Relaxed structures from a DFT study of these cases:
- solid Zr(C8H8F3)2Cl2 (C8H8F3 has SMILES FC(F)(F)CC[c-]1cccc1); molecular crystal, 2 formula units per primitive cell
- gaseous Zr(C8H8F3)2Cl2 (C8H8F3 has SMILES FC(F)(F)CC[c-]1cccc1); 2 formula units per primitive cell

They can include metastable forms, forms that only their symmetry keeps from distorting, and reference structures, such as a clean host or a free molecule. Many lattices were held, and may come from another functional.

The crystal (Zr(C8H8F3)2Cl2), relaxed in rev-vdW-DF2 with the lattice free:
{"group": "C2/c", "cell": {"a": 20.043, "b": 6.586, "c": 14.507, "beta": 113.53}, "sites": [["C", "8f", 0.0489, 0.0485, 0.372], ["C", "8f", 0.0525, 0.2216, 0.4317], ["C", "8f", 0.099, 0.078, 0.3255], ["C", "8f", 0.1044, 0.3602, 0.4227], ["C", "8f", 0.1246, 0.4365, 0.9728], ["C", "8f", 0.1335, 0.2686, 0.358], ["C", "8f", 0.1885, 0.4519, 0.0759], ["C", "8f", 0.206, 0.2505, 0.129], ["Cl", "8f", 0.06, 0.4174, 0.6831], ["F", "8f", 0.1476, 0.1634, 0.1403], ["F", "8f", 0.23, 0.109, 0.0793], ["F", "8f", 0.2401, 0.232, 0.7762], ["H", "8f", 0.0143, 0.084, 0.8626], ["H", "8f", 0.0203, 0.2482, 0.4758], ["H", "8f", 0.0772, 0.3725, 0.983], ["H", "8f", 0.1094, 0.0283, 0.7753], ["H", "8f", 0.1387, 0.3312, 0.9243], ["H", "8f", 0.1737, 0.3372, 0.3348], ["H", "8f", 0.1755, 0.4424, 0.6251], ["H", "8f", 0.2383, 0.4941, 0.5688], ["Zr", "4e", 0, 0.3326, 0.25]]}

A free molecule (16 C, 2 Cl, 6 F, 16 H and 1 Zr atoms), relaxed in rev-vdW-DF2:
41
pbc="F F F"
H -1.769 -3.252 -3.615
H -3.217 -2.243 -3.399
H 1.98 3.543 3.209
H 3.286 2.338 3.267
H -0.303 -1.23 -3.185
H -1.749 -0.229 -2.959
H 1.552 2.954 0.781
H 2.847 1.746 0.846
H -0.446 -3.314 1.356
H -2.679 -1.816 1.705
H 0.118 -1.722 3.225
H -1.863 0.125 3.088
H 0.367 -2.999 -1.192
H -3.209 -0.573 -0.63
H 2.366 -0.592 2.253
H -0.815 2.38 2.054
F -2.859 -2.758 -5.921
F -2.647 -0.628 -5.418
F -0.859 -1.878 -5.683
F 4.289 4.734 3.168
F 4.738 3.517 1.393
F 3.122 5.005 1.325
Cl -1.09 1.635 -0.772
Cl 1.892 -0.526 -0.773
C -2.13 -1.872 -5.174
C 3.716 4.063 2.122
C -2.16 -2.227 -3.709
C 2.736 3.022 2.601
C -1.35 -1.249 -2.842
C 2.075 2.249 1.447
C -0.925 -2.689 0.606
C -2.101 -1.902 0.788
C 0.213 -0.707 2.848
C -0.831 0.264 2.774
C -0.514 -2.545 -0.743
C -2.393 -1.27 -0.445
C 1.398 -0.105 2.36
C -0.273 1.459 2.256
C -1.405 -1.654 -1.399
C 1.103 1.238 1.979
Zr -0.212 -0.293 0.408

A free molecule (16 C, 2 Cl, 6 F, 16 H and 1 Zr atoms), relaxed in rev-vdW-DF2:
41
pbc="F F F"
H -1.729 -3.194 -1.366
H -2.109 -1.471 -1.148
H -1.095 3.374 1.571
H -1.718 1.716 1.426
H -0.57 -2.618 -3.563
H -0.925 -0.906 -3.283
H 0.285 2.636 3.584
H -0.321 0.985 3.374
H 3.691 -0.548 -1.517
H 2.933 -2.447 0.268
H 3.15 2.058 -0.71
H 3.91 0.063 0.965
H 1.617 -0.118 -3.185
H 0.436 -3.211 -0.351
H 0.885 3.126 0.255
H 2.06 -0.117 2.918
F -4.227 -2.761 -1.915
F -3.512 -1.308 -3.401
F -3.04 -3.441 -3.636
F -3.523 3.257 2.479
F -2.792 1.711 3.859
F -2.024 3.764 4.004
Cl -0.619 -1.146 1.464
Cl -0.673 1.229 -1.37
C -3.163 -2.435 -2.709
C -2.406 2.791 3.114
C -1.905 -2.247 -1.901
C -1.311 2.453 2.135
C -0.709 -1.857 -2.774
C -0.061 1.907 2.83
C 2.73 -1.056 -1.486
C 2.332 -2.052 -0.549
C 2.627 1.735 0.188
C 3.027 0.688 1.068
C 1.648 -0.84 -2.371
C 1.017 -2.469 -0.892
C 1.439 2.312 0.714
C 2.065 0.603 2.102
C 0.581 -1.722 -2.016
C 1.078 1.616 1.896
Zr 0.923 -0.059 -0.067

A free molecule (16 C, 2 Cl, 6 F, 16 H and 1 Zr atoms), relaxed in rev-vdW-DF2:
41
pbc="F F F"
H 0.639 -0.929 -3.747
H 0.672 0.501 -2.692
H -1.031 3.138 2.054
H -1.247 2.542 0.393
H 2.985 -1.524 -2.962
H 2.979 -0.104 -1.903
H -3.033 1.717 2.769
H -3.147 1.09 1.117
H 1.702 -3.204 1.746
H -0.451 -3.8 0.203
H 1.331 -1.024 3.429
H -0.604 -2.821 2.798
H 3.241 -1.471 0.369
H -0.19 -2.484 -2.12
H 0.384 1.428 2.892
H -2.705 -1.45 1.812
F 1.025 1.218 -5.157
F 2.793 1.564 -3.897
F 2.703 -0.2 -5.205
F -2.159 4.969 0.604
F -3.727 3.488 0.187
F -3.424 4.216 2.237
Cl -1.686 -0.214 -0.978
Cl 1.511 1.236 0.177
C 1.953 0.594 -4.372
C -2.765 3.844 1.091
C 1.303 -0.195 -3.265
C -1.77 2.74 1.341
C 2.331 -0.872 -2.354
C -2.44 1.469 1.871
C 1.501 -2.825 0.747
C 0.37 -3.137 -0.062
C 0.348 -0.799 3.019
C -0.668 -1.742 2.688
C 2.317 -1.927 0.019
C 0.522 -2.454 -1.3
C -0.164 0.5 2.752
C -1.777 -1.022 2.185
C 1.721 -1.699 -1.259
C -1.477 0.374 2.231
Zr 0.137 -0.733 0.542
